Relaxed structures: amorphous W50Hf29Ni21

A learned potential made each cell by melting and quenching, and DFT then relaxed it at 0 K.

A cell of the glass, with its volume free (29 Hf, 21 Ni and 50 W atoms), relaxed in r2SCAN:
100
Lattice="11.8487 0 0 0 11.8487 0 0 0 11.8487" pbc="T T T"
W 5.078 7.487 0.141
W 8.014 7.39 0.158
Hf 0.372 9.897 0.342
W 2.227 7.222 0.413
Ni 6.353 0.95 0.496
W 11.089 6.678 0.83
W 1.431 4.7 0.925
Hf 3.562 2.462 1.01
W 8.914 4.971 1.028
W 6.715 3.243 1.468
W 9.484 9.142 1.488
Hf 8.245 11.78 1.542
W 4.037 5.315 1.571
Hf 0.627 1.838 1.784
Ni 5.2 10.47 1.811
Ni 10.831 11.463 1.791
W 2.727 11.595 1.792
W 9.684 2.365 2.055
W 6.518 6.04 2.25
Ni 2.089 9.286 2.343
W 6.964 8.794 2.395
W 4.269 8.102 2.552
Hf 5.523 0.854 2.848
W 9.19 6.854 2.802
W 1.667 6.605 2.867
W 11.595 9.05 3.134
Hf 11.215 4.587 3.218
W 2.246 3.962 3.379
W 5.157 3.488 3.511
W 8.128 4.256 3.508
W 2.926 1.521 3.803
Ni 7.689 1.733 3.906
W 1.018 11.245 3.929
W 4.256 5.951 4.133
Hf 9.964 11.822 4.125
Ni 0.121 1.788 4.169
Hf 3.85 10.846 4.3
W 9.165 8.757 4.484
W 6.895 7.085 4.652
Hf 6.911 10.611 4.725
W 11.436 7.134 4.932
Hf 2.266 8.491 4.891
Ni 4.932 8.526 5.079
W 9.974 2.932 5.183
W 9.13 5.635 5.381
W 1.774 5.707 5.489
W 3.555 3.646 5.622
Ni 0.827 3.269 5.722
W 5.417 1.21 5.806
W 11.491 9.795 5.819
Hf 6.78 3.901 5.911
W 8.488 1.163 6.191
Ni 9.168 10.421 6.539
Ni 1.877 10.406 6.62
W 11.245 0.579 6.703
Hf 2.596 0.967 6.686
Hf 4.793 6.27 6.865
W 4.557 10.41 6.87
Hf 11.295 5.227 7.014
W 6.762 8.708 6.951
Hf 9.581 7.834 7.12
Ni 7.424 6.16 7.284
Ni 3.377 8.344 7.26
W 0.861 7.904 7.378
W 7.059 11.229 7.55
Ni 8.817 4.2 7.592
Hf 4.699 3.278 7.961
Hf 1.72 3.55 8.049
Ni 2.46 5.86 7.958
W 7.321 2.063 8.25
W 4.947 0.537 8.593
W 9.437 0.316 8.712
Hf 10.65 2.816 8.708
Hf 11.36 10.229 8.858
Ni 0.663 0.858 8.993
Ni 6.778 4.485 9.002
Ni 10.992 7.447 9.045
Hf 2.508 10.641 9.142
Hf 8.433 9.26 9.442
W 5.35 9.731 9.364
Hf 6.355 7.076 9.483
Hf 3.18 7.643 9.614
W 3.058 1.7 9.787
Hf 9.155 5.699 9.827
Hf 0.568 5.708 10.104
W 7.256 0.027 10.201
Ni 0.984 8.526 10.235
Hf 5.634 2.542 10.559
Hf 3.513 4.782 10.569
W 1.104 2.848 10.857
Hf 8.473 2.696 11.005
Ni 10.39 8.324 11.04
Hf 10.838 0.831 11.239
Ni 9.485 10.625 11.29
W 4.48 11.758 11.273
Ni 1.71 0.311 11.451
W 6.508 5.132 11.483
W 6.595 9.724 11.676
W 10.897 3.799 11.845
W 3.345 9.564 11.816

A cell of the glass, with its volume free (29 Hf, 21 Ni and 50 W atoms), relaxed in r2SCAN:
100
Lattice="11.8773 0 0 0 11.8773 0 0 0 11.8773" pbc="T T T"
Ni 5.815 1.545 0.037
Hf 10.462 1.55 0.22
Hf 3.094 5.45 0.376
Ni 0.765 3.27 0.553
Hf 11.27 8.692 0.724
W 7.991 7.887 0.762
Hf 4.208 10.464 0.781
Hf 8.153 11.505 0.754
W 1.492 0.738 0.873
W 0.375 5.786 0.985
W 2.221 8.084 1.089
Ni 3.804 1.13 1.333
Hf 7.874 3.239 1.418
W 4.911 7.721 1.643
Ni 5.021 3.026 1.799
Ni 1.694 10.233 1.85
Ni 6.558 9.675 2.024
W 11.296 11.325 1.967
Ni 10.513 3.669 2.15
Hf 9.727 6.16 2.071
Hf 6.042 0.686 2.504
Hf 2.498 3.315 2.576
Ni 2.628 6.168 2.7
W 9.179 1.294 2.923
Hf 5.218 5.103 2.919
Hf 9.491 9.314 2.99
Hf 0.008 1.785 3.225
Hf 0.535 7.73 3.376
Hf 2.705 0.182 3.573
Hf 7.189 7.291 3.607
Hf 3.56 9.04 3.606
Ni 7.853 11.133 3.56
Ni 6.729 2.786 3.867
Ni 0.485 10.289 3.857
Ni 4.372 2.037 4.023
Hf 0.151 4.827 4.196
Ni 5.932 9.614 4.3
Hf 8.793 4.165 4.476
Ni 10.227 11.499 4.487
Hf 3.259 6.383 5.054
Hf 9.972 7.006 5.13
Ni 6.319 5.075 5.239
W 8.142 1.186 5.284
Ni 3.669 3.955 5.257
W 1.579 2.656 5.373
Hf 5.665 11.839 5.364
Ni 1.844 9.011 5.477
Hf 8.186 9.555 5.58
W 10.464 2.186 5.776
W 11.203 9.348 5.869
Hf 0.721 11.685 5.937
W 5.588 7.686 5.966
Ni 3.27 0.95 6.119
W 0.74 6.939 6.186
W 5.469 2.628 6.301
Hf 3.86 9.83 6.656
W 10.866 4.541 6.893
W 9.801 11.748 7.029
W 1.875 4.811 7.114
Hf 7.796 6.481 7.066
W 7.789 3.578 7.28
W 4.905 5.054 7.283
W 0.531 2.162 7.714
W 7.465 1.076 7.821
W 2.89 7.296 7.869
W 4.875 0.37 8.012
Hf 9.697 9.023 8.118
W 1.154 9.244 8.15
Hf 6.865 10.014 8.168
W 2.268 11.749 8.319
W 3.056 2.673 8.385
W 11.372 6.78 8.369
W 5.377 7.6 8.636
W 10.16 2.364 8.916
W 11.539 11.427 8.873
W 5.521 2.711 9.216
W 9.43 4.927 9.212
W 6.712 5.107 9.314
W 4.22 10.083 9.517
W 3.813 5.232 9.617
W 9.063 0.042 9.745
Hf 0.739 4.44 9.835
W 7.924 7.357 9.785
Ni 11.32 9.01 10.048
W 1.026 1.5 10.281
W 6.486 11.815 10.301
W 8.001 2.671 10.362
W 3.692 0.611 10.519
W 1.191 7.242 10.574
W 3.675 7.94 10.811
W 8.868 9.539 10.827
Hf 1.58 10.291 10.936
W 10.358 6.679 10.977
W 6.209 9.174 11.111
W 3.181 2.894 11.281
Ni 10.919 11.05 11.384
W 5.846 6.544 11.468
W 5.681 3.98 11.58
W 10.274 4.12 11.621
Ni 8.093 5.344 11.583

A cell of the glass, with its volume free (29 Hf, 21 Ni and 50 W atoms), relaxed in r2SCAN:
100
Lattice="11.8424 0 0 0 11.8424 0 0 0 11.8424" pbc="T T T"
Hf 5.155 9.013 0.114
W 10.015 2.134 0.265
Ni 9.434 8.698 0.327
W 2.82 4.078 0.351
Hf 7.03 6.585 0.405
Hf 0.229 9.034 0.493
W 11.441 4.264 0.806
Hf 7.107 1.445 0.934
Ni 10.844 6.838 0.904
Hf 2.35 11.371 0.858
W 0.978 2.078 1.06
W 3.925 1.809 1.321
W 5.584 3.959 1.321
W 7.552 9.976 1.523
W 5.289 11.343 1.479
W 4.303 6.453 1.57
Hf 1.454 6.228 1.684
Hf 8.383 4.066 2.029
W 2.947 8.728 1.995
Hf 11.437 0.087 2.349
Hf 8.871 7.233 2.641
W 10.066 9.57 2.624
Ni 1.092 3.819 2.849
Ni 10.953 5.592 3.004
Hf 8.608 0.346 3.17
Hf 3.452 4.116 3.186
Ni 1.416 10.552 3.152
Hf 10.678 2.929 3.32
Hf 5.648 8.71 3.31
Ni 3.79 11.37 3.314
W 0.593 8.101 3.478
W 2.185 1.333 3.556
Hf 5.632 2.017 3.642
Hf 6.253 5.59 3.596
Ni 6.21 11.126 3.924
Ni 8.912 5.073 4.323
Hf 3.294 6.957 4.264
W 8.149 2.8 4.874
Hf 0.74 5.272 4.888
Ni 7.663 7.246 5.123
Hf 8.33 9.687 5.099
Hf 2.842 9.805 5.069
Hf 11.374 10.088 5.054
Ni 0.633 2.665 5.212
W 10.299 1.098 5.282
Hf 10.219 7.158 5.279
Ni 4.812 4.812 5.442
W 4.351 0.505 5.7
W 3.067 2.943 5.807
Ni 5.374 7.323 5.792
W 7.311 0.426 5.865
W 1.352 0.308 6.158
W 0.98 7.721 6.233
W 10.328 3.941 6.282
Ni 2.743 5.5 6.329
W 5.79 2.73 6.384
W 5.726 10.083 6.451
Hf 7.459 5.027 6.603
W 10.467 11.386 7.378
W 8.511 2.069 7.522
W 11.584 1.94 7.555
Ni 9.062 6.45 7.644
Hf 3.594 8.191 7.565
W 10.065 8.785 7.636
W 0.99 9.884 7.576
W 1.102 4.032 7.728
W 6.95 8.051 7.701
W 11.366 6.095 7.77
W 3.415 11.031 7.81
Hf 4.822 5.577 7.985
W 3.159 1.897 8.174
Hf 5.817 0.684 8.358
W 8.065 10.787 8.427
Ni 2.124 6.202 8.464
W 6.437 3.479 8.884
Hf 9.776 3.984 9.231
W 5.505 9.826 9.161
W 0.637 7.961 9.266
Hf 1.169 0.093 9.402
W 7.401 6.078 9.469
W 10.279 0.883 9.664
W 2.983 4.066 9.663
Ni 5.397 7.494 9.868
W 10.695 9.899 9.899
W 7.89 1.482 10.103
W 0.558 2.834 10.22
W 9.952 7.2 10.285
W 7.833 8.837 10.252
Hf 2.663 9.528 10.265
W 0.349 5.517 10.422
W 4.218 11.738 10.558
W 5.014 2.475 10.819
Ni 5.178 5.143 10.824
Hf 3.092 6.716 10.818
Ni 2.573 1.711 10.928
Ni 6.722 11.188 10.982
W 7.487 3.854 11.273
Ni 11.744 0.068 11.618
Ni 9.449 5.203 11.555
W 9.199 11.283 11.774

A cell of the glass, with its volume free (29 Hf, 21 Ni and 50 W atoms), relaxed in r2SCAN:
100
Lattice="11.8522 0 0 0 11.8522 0 0 0 11.8522" pbc="T T T"
W 3.656 1.517 0.109
W 7.669 2.527 0.239
Hf 11.647 3.04 0.369
W 10.559 8.04 0.389
Hf 11.524 11.147 0.412
W 8.076 10.089 0.474
Ni 5.858 0.535 0.728
W 5.812 7.733 0.749
Ni 9.203 0.274 1.045
W 3.593 6.008 1.044
W 5.199 3.426 1.129
Ni 3.554 8.935 1.106
W 1.354 7.772 1.218
W 2.505 3.589 1.464
Ni 9.666 2.66 1.673
Ni 7.914 4.492 1.784
W 1.591 1.037 1.967
W 3.485 11.191 2.015
Hf 10.663 5.617 2.116
Hf 8.331 7.89 2.208
Ni 10.194 9.857 2.292
Hf 5.973 10.318 2.397
Hf 7.443 1.261 2.807
Hf 6.116 5.95 2.885
Hf 1.094 9.991 2.944
W 1.526 5.773 3.013
W 0.195 3.148 3.095
Ni 11.21 7.796 3.121
Hf 10.721 0.591 3.231
Hf 4.383 1.745 3.253
Ni 3.896 4.752 3.328
Ni 6.301 3.576 3.528
Hf 3.571 7.884 3.501
Ni 8.699 6.041 3.893
W 8.477 10.618 3.929
Hf 9.079 3.484 3.965
W 1.687 0.627 4.485
W 3.892 10.671 4.526
Ni 11.031 9.842 4.595
Hf 6.45 8.786 4.738
W 2.149 3.258 4.79
W 11.281 5.143 4.812
W 6.311 11.758 5.097
Hf 9.448 8.06 5.223
Ni 5.008 6.594 5.285
W 11.392 2.288 5.448
W 8.929 0.975 5.522
W 4.744 4.082 5.533
Hf 0.692 7.651 5.532
Ni 1.666 9.972 5.495
Ni 3.835 1.472 5.64
W 6.727 2.454 5.647
W 2.684 5.722 5.675
Hf 7.294 5.634 6.03
W 3.532 8.363 6.38
Hf 11.487 11.409 6.368
W 8.309 10.382 6.747
Hf 9.132 3.44 7.037
W 0.442 4.293 6.968
Ni 1.449 1.687 7.065
W 10.311 6.201 7.128
Ni 5.481 10.595 7.066
W 6.018 8.054 7.264
Hf 2.968 11.505 7.274
Ni 4.839 1.533 7.686
Hf 3.193 3.506 7.698
W 11.098 8.895 7.749
W 7.096 0.961 7.868
Ni 11.041 1.983 7.954
W 4.624 5.988 8.029
W 6.148 3.839 8.137
W 8.484 7.999 8.056
W 1.743 9.232 8.253
W 9.442 0.234 8.425
Hf 1.561 6.416 8.463
W 8.1 5.599 8.895
W 4.232 9.153 8.919
W 7.071 10.029 9.133
Hf 0.466 11.657 9.249
W 10.74 4.493 9.282
Ni 2.976 1.4 9.427
Hf 0.96 2.889 9.492
W 4.969 11.717 9.565
W 8.276 2.945 9.666
W 10.478 7.073 9.715
Ni 6.026 7.562 9.748
Hf 9.813 9.933 10.093
W 5.544 2.305 10.282
W 0.61 8.671 10.505
W 7.569 0.268 10.638
Hf 3.385 4.349 10.564
W 10.141 1.389 10.656
W 3.548 7.363 10.731
W 8.058 7.799 11.008
Hf 6.183 5.228 11.054
Hf 2.621 10.555 11.112
Ni 1.289 1.151 11.291
Hf 0.728 5.77 11.444
W 5.441 9.876 11.357
Hf 9.28 5.121 11.536

A cell of the glass, with its volume free (29 Hf, 21 Ni and 50 W atoms), relaxed in r2SCAN:
100
Lattice="11.8641 0 0 0 11.8641 0 0 0 11.8641" pbc="T T T"
W 3.251 3.642 0.13
W 7.79 11.097 0.059
W 10.234 0.337 0.52
Hf 7.157 7.247 0.531
W 5.752 3.008 0.701
W 8.045 4.687 0.988
W 10.283 7.073 1.037
Ni 10.424 4.313 1.084
Hf 4.045 7.839 1.275
Hf 0.712 2.627 1.417
Hf 1.03 8.218 1.508
W 0.833 11.467 1.48
W 3.356 1.087 1.577
W 8.768 2.206 1.553
W 5.25 5.297 1.833
W 10.54 10.014 1.913
Hf 5.658 10.438 1.9
W 2.485 5.32 2.026
W 6.255 1.222 2.529
Ni 8.369 11.491 2.536
W 0.048 5.453 2.738
Hf 8.262 8.869 2.737
Ni 5.64 8.238 3.023
W 9.197 5.801 3.141
W 10.818 0.614 3.196
W 4.055 3.048 3.16
W 6.957 3.715 3.231
Hf 2.94 10.073 3.173
W 10.059 3.331 3.52
W 1.852 0.86 3.572
W 10.891 7.948 3.577
Ni 3.982 6.239 3.839
Ni 4.33 0.382 3.932
Ni 0.487 10.145 3.855
W 6.84 6.341 3.956
W 8.335 1.441 4.292
Ni 0.416 2.661 4.338
Hf 1.704 7.377 4.275
W 2.069 4.404 4.59
W 9.62 10.696 4.776
Hf 6.403 11.142 4.847
Ni 7.129 8.806 4.964
Ni 5.972 2.096 5.087
Ni 9.072 7.263 5.193
Hf 5.035 4.58 5.379
Hf 4.668 8.144 5.411
W 3.16 2.005 5.576
Hf 11.306 5.549 5.57
Hf 8.194 4.226 5.838
Hf 0.471 0.066 5.855
W 10.349 2.208 5.942
W 11.139 8.898 6.067
Ni 1.861 9.067 6.086
Hf 3.374 10.944 6.287
W 2.517 6.069 6.621
W 6.927 6.91 6.581
W 0.82 3.141 6.839
W 8.523 9.267 6.901
Hf 8.184 0.346 6.967
W 5.094 1.13 7.181
Ni 10.471 11.08 7.325
W 5.948 10.004 7.53
Ni 5.967 3.488 7.647
W 3.24 3.775 7.597
W 9.6 6.669 7.56
W 0.643 7.53 7.778
W 10.098 4.068 8.001
W 5.111 5.83 7.974
W 2.277 1.176 8.152
Hf 3.668 8.413 8.179
W 11.28 1.463 8.271
Ni 7.718 5.108 8.352
W 8.084 2.527 8.702
W 0.36 5.12 8.758
W 10.312 8.835 8.838
Hf 0.98 10.51 8.772
Hf 7.344 7.607 9.221
W 3.913 11.268 9.175
W 6.587 0.198 9.289
Ni 7.936 10.014 9.269
Hf 2.898 5.662 9.63
Hf 4.534 2.461 9.717
Hf 9.675 11.678 9.765
W 1.434 3.058 10.006
Ni 2.856 8.486 10.418
Hf 6.354 4.81 10.494
Hf 9.523 5.822 10.482
Hf 0.307 7.745 10.579
Hf 5.602 9.501 10.621
Ni 0.264 0.761 10.654
Ni 4.96 7.026 10.673
Hf 10.435 2.851 10.773
Ni 2.628 0.995 10.924
W 7.701 1.923 11.077
Ni 11.68 10.205 11.29
W 9.277 8.966 11.395
Hf 5.187 0.379 11.622
W 0.52 5.099 11.704
Ni 2.534 6.558 11.792
Hf 2.734 10.402 11.784

A cell of the glass, with its volume free (29 Hf, 21 Ni and 50 W atoms), relaxed in r2SCAN:
100
Lattice="11.8561 0 0 0 11.8561 0 0 0 11.8561" pbc="T T T"
W 8.34 1.001 0.125
W 8.294 10.008 0.052
W 5.889 5.065 0.25
W 3.325 2.728 0.264
W 4.294 10.346 0.29
Hf 8.483 4.071 0.42
W 3.367 5.736 0.367
W 8.11 7.026 0.635
W 2.399 0.214 0.728
Ni 0.805 2.109 0.912
W 0.665 6.704 0.879
W 10.336 8.551 0.937
W 5.114 0.921 1.171
W 0.977 9.619 1.447
W 11.349 4.326 1.558
W 10.273 1.894 1.873
W 6.617 10.826 1.868
Hf 5.268 7.862 2.084
W 5.06 3.46 2.186
Ni 9.854 6.205 2.21
W 2.266 4.346 2.263
Hf 9.728 11.012 2.505
W 0.696 0.143 2.646
Ni 2.96 1.69 2.7
Hf 7.493 1.9 2.664
Hf 2.351 7.387 2.874
Hf 8.132 8.56 2.886
Hf 7.216 5.381 3.019
Ni 4.417 5.691 3.004
Hf 3.822 10.81 3.16
W 0.727 2.708 3.483
Ni 0.359 5.565 3.701
Hf 11.13 7.992 3.665
Ni 5.185 1.054 3.875
Hf 9.947 4.012 3.947
Ni 5.854 9.6 4.108
W 1.387 9.784 4.099
Ni 6.397 7.318 4.523
Ni 6.345 3.274 4.614
Ni 2.643 5.452 4.74
Ni 8.823 6.502 4.7
Ni 3.999 7.913 4.657
Hf 10.916 0.926 4.789
Hf 3.67 3.085 4.793
Ni 8.649 1.991 4.896
Hf 7.471 11.41 4.855
Ni 9.812 10.268 4.96
Hf 2.071 0.592 5.262
Ni 7.985 8.825 5.342
Hf 5.201 5.581 5.58
W 0.866 3.477 5.858
Hf 1.444 7.396 5.978
Ni 10.188 8.08 6.031
W 3.213 9.765 6.121
Hf 7.978 4.461 6.298
Hf 10.77 5.613 6.32
Hf 0.087 10.157 6.386
Hf 4.773 0.284 6.563
W 7.124 1.843 6.714
W 5.982 9.428 6.654
Ni 5.101 3.215 6.825
W 10.088 2.904 6.98
W 9.357 0.333 7.183
Hf 7.754 7.172 7.318
W 0.218 1.212 7.427
Hf 2.975 5.087 7.409
W 4.445 7.625 7.532
W 8.99 9.698 7.482
W 2.778 2.279 7.668
W 2.263 11.491 8.043
Ni 6.915 11.531 7.99
W 11.107 7.656 8.327
W 1.925 8.834 8.499
Hf 0.215 3.985 8.702
Hf 5.99 4.61 8.666
Ni 5.619 1.894 8.794
W 9.477 5.306 8.887
W 4.402 9.914 9.087
Hf 11.324 10.701 9.065
W 6.962 9.196 9.244
Hf 8.238 2.423 9.302
Ni 10.49 1.32 9.368
Hf 1.617 6.378 9.735
Ni 8.811 11.316 9.697
W 3.466 3.908 9.868
W 4.557 6.7 9.938
W 9.365 8.461 10.047
W 3.953 0.69 10.147
Hf 1.278 1.491 10.156
W 7.476 6.377 10.219
W 6.336 11.575 10.539
W 1.952 10.518 10.597
W 0.182 8.535 10.792
W 10.676 5.978 11.077
W 10.727 2.873 11.174
W 6.105 2.494 11.305
W 1.172 4.256 11.452
W 2.943 8.216 11.503
W 6.072 8.525 11.462
Hf 11.12 11.607 11.838
